Relaxed structures: P4/nmm SrHCl(001) on Fd-3m Ge(110)

4 cells of SrHCl(001) on 3 of Ge(110), with [100] along [1-10]; the film is strained by +3.9% and −2.1% in the plane and −0.9% along its normal. The learned potential PET-MAD placed the film on the substrate, for up to three pairs of terminations. DFT then relaxed up to 6 Å on each side of the interface, with the rest of the substrate held and the rest of the film rigid, and the same atoms of each slab alone.

The interface (24 Cl, 66 Ge, 30 H and 24 Sr atoms), relaxed in r2SCAN+rVV10:
144
Lattice="4.0008 0 0 0 16.974 0 0 0 56" pbc="T T F"
H 0.011 1.942 6.668
H 2.002 5.136 6.664
H 0.011 7.6 6.668
H 2.002 10.793 6.664
H 0.011 13.258 6.668
H 2.002 16.451 6.664
Ge 0.004 2.852 7.91
Ge 2.004 4.229 7.91
Ge 0.004 8.509 7.91
Ge 2.004 9.887 7.91
Ge 0.004 14.168 7.91
Ge 2.004 15.545 7.91
Ge 2.004 0.001 9.882
Ge 0.004 1.418 9.881
Ge 2.004 5.659 9.882
Ge 0.004 7.076 9.881
Ge 2.004 11.317 9.882
Ge 0.004 12.734 9.881
Ge 0.002 2.829 11.884
Ge 2.003 4.246 11.883
Ge 0.002 8.487 11.884
Ge 2.003 9.904 11.883
Ge 0.002 14.145 11.884
Ge 2.003 15.562 11.883
Ge 2 0 13.884
Ge 0 1.415 13.884
Ge 2 5.658 13.884
Ge 0 7.072 13.884
Ge 2 11.316 13.884
Ge 0 12.73 13.884
Ge 0 2.829 15.885
Ge 2 4.244 15.885
Ge 0 8.487 15.885
Ge 2 9.902 15.885
Ge 0 14.145 15.885
Ge 2 15.559 15.885
Ge 2 0 17.885
Ge 0 1.415 17.885
Ge 2 5.658 17.885
Ge 0 7.072 17.885
Ge 2 11.316 17.885
Ge 0 12.73 17.885
Ge 0 2.829 19.886
Ge 2 4.244 19.886
Ge 0 8.487 19.886
Ge 2 9.902 19.886
Ge 0 14.145 19.886
Ge 2 15.559 19.886
Ge 2 0 21.886
Ge 0 1.415 21.886
Ge 2 5.658 21.886
Ge 0 7.072 21.886
Ge 2 11.316 21.886
Ge 0 12.73 21.886
Ge 0 2.835 23.881
Ge 2.001 4.244 23.889
Ge 0 8.476 23.89
Ge 2.001 9.902 23.895
Ge 0.001 14.098 23.93
Ge 2.001 15.528 23.883
Ge 2.001 0.068 25.832
Ge 0.001 1.462 25.893
Ge 2.001 5.643 25.928
Ge 0 7.075 25.899
Ge 2.002 11.305 25.945
Ge 0.001 12.74 26.003
Ge 2.003 9.404 27.461
Ge 2.002 15.275 27.457
Ge 2.002 3.855 27.627
Ge 0.001 2.51 28.138
Ge 0.003 8.136 28.176
Ge 0.002 14.03 28.153
Cl 2.004 4.453 30.348
Cl 2.005 16.694 30.385
Cl 2.004 12.387 30.691
Cl 2.005 8.455 30.909
Sr 0.005 1.901 31.467
Sr 0.005 14.594 31.573
Sr 0.004 6.319 31.669
Sr 0.004 10.476 31.85
H 2.006 1.962 32.865
H 0.005 4.058 32.916
H 0.005 16.815 32.941
H 2.005 14.696 32.995
H 2.005 6.178 33.06
H 0.005 12.61 33.101
H 0.005 8.325 33.15
H 2.005 10.484 33.199
Sr 2.006 4.078 34.389
Sr 2.006 16.804 34.373
Sr 2.005 8.329 34.469
Sr 2.005 12.595 34.465
Cl 0.005 1.963 35.444
Cl 0.005 6.207 35.444
Cl 0.005 10.45 35.444
Cl 0.005 14.694 35.444
Cl 2.006 4.085 37.497
Cl 2.006 8.328 37.497
Cl 2.006 12.572 37.497
Cl 2.006 16.815 37.497
Sr 0.005 1.963 38.513
Sr 0.005 6.207 38.513
Sr 0.005 10.45 38.513
Sr 0.005 14.694 38.513
H 2.006 1.963 39.913
H 0.005 4.085 39.911
H 2.006 6.207 39.913
H 0.005 8.328 39.911
H 2.006 10.45 39.913
H 0.005 12.572 39.911
H 2.006 14.694 39.913
H 0.005 16.815 39.911
Sr 2.006 4.085 41.311
Sr 2.006 8.329 41.311
Sr 2.006 12.572 41.311
Sr 2.006 16.816 41.311
Cl 0.005 1.963 42.327
Cl 0.005 6.207 42.327
Cl 0.005 10.45 42.327
Cl 0.005 14.694 42.327
Cl 2.006 4.085 44.38
Cl 2.006 8.328 44.38
Cl 2.006 12.572 44.38
Cl 2.006 16.815 44.38
Sr 4 1.964 45.413
Sr 4 6.208 45.413
Sr 4 10.451 45.413
Sr 4 14.695 45.413
H 2.005 1.963 46.795
H 4 4.085 46.798
H 2.005 6.207 46.795
H 4 8.328 46.798
H 2.005 10.45 46.795
H 4 12.572 46.798
H 2.005 14.694 46.795
H 4 16.815 46.798
Sr 2.006 4.084 48.185
Sr 2.006 8.327 48.185
Sr 2.006 12.571 48.185
Sr 2.006 16.814 48.185
Cl 0.005 1.964 49.28
Cl 0.005 6.208 49.28
Cl 0.005 10.451 49.28
Cl 0.005 14.695 49.28

The strained slab of P4/nmm SrHCl(001) alone (24 Cl, 24 H and 24 Sr atoms), relaxed in r2SCAN+rVV10:
72
Lattice="4.0008 0 0 0 16.974 0 0 0 32" pbc="T T F"
Cl 2.01 4.08 6.635
Cl 2.008 8.324 6.635
Cl 2.006 12.567 6.64
Cl 2.014 16.812 6.637
Sr 0.013 1.957 7.726
Sr 0.012 6.202 7.726
Sr 0.012 10.443 7.728
Sr 0.011 14.688 7.729
H 2.009 1.957 9.114
H 0.011 4.076 9.117
H 2.01 6.201 9.116
H 0.012 8.319 9.12
H 2.008 10.443 9.117
H 0.009 12.564 9.12
H 2.009 14.686 9.115
H 0.013 16.805 9.119
Sr 2.014 4.077 10.498
Sr 2.012 8.32 10.501
Sr 2.01 12.564 10.498
Sr 2.013 16.807 10.5
Cl 0.009 1.952 11.53
Cl 0.009 6.195 11.53
Cl 0.009 10.438 11.53
Cl 0.009 14.682 11.53
Cl 2.009 4.073 13.582
Cl 2.009 8.317 13.582
Cl 2.009 12.56 13.582
Cl 2.009 16.804 13.582
Sr 0.009 1.952 14.599
Sr 0.009 6.195 14.599
Sr 0.009 10.439 14.599
Sr 0.009 14.682 14.599
H 2.009 1.952 15.998
H 0.009 4.073 15.996
H 2.009 6.195 15.998
H 0.009 8.317 15.996
H 2.009 10.439 15.998
H 0.009 12.56 15.996
H 2.009 14.682 15.998
H 0.009 16.804 15.996
Sr 2.009 4.073 17.396
Sr 2.009 8.317 17.396
Sr 2.009 12.56 17.396
Sr 2.009 16.804 17.396
Cl 0.009 1.952 18.413
Cl 0.009 6.195 18.413
Cl 0.009 10.438 18.413
Cl 0.009 14.682 18.413
Cl 2.009 4.073 20.465
Cl 2.009 8.317 20.465
Cl 2.009 12.56 20.465
Cl 2.009 16.804 20.465
Sr 0.002 1.953 21.498
Sr 0.002 6.196 21.498
Sr 0.002 10.44 21.498
Sr 0.002 14.683 21.498
H 2.008 1.952 22.88
H 0.003 4.073 22.884
H 2.008 6.195 22.88
H 0.003 8.317 22.884
H 2.008 10.439 22.88
H 0.003 12.56 22.884
H 2.008 14.682 22.88
H 0.003 16.804 22.884
Sr 2.01 4.072 24.27
Sr 2.01 8.316 24.27
Sr 2.01 12.559 24.27
Sr 2.01 16.803 24.27
Cl 0.008 1.953 25.365
Cl 0.008 6.196 25.365
Cl 0.008 10.44 25.365
Cl 0.008 14.683 25.365
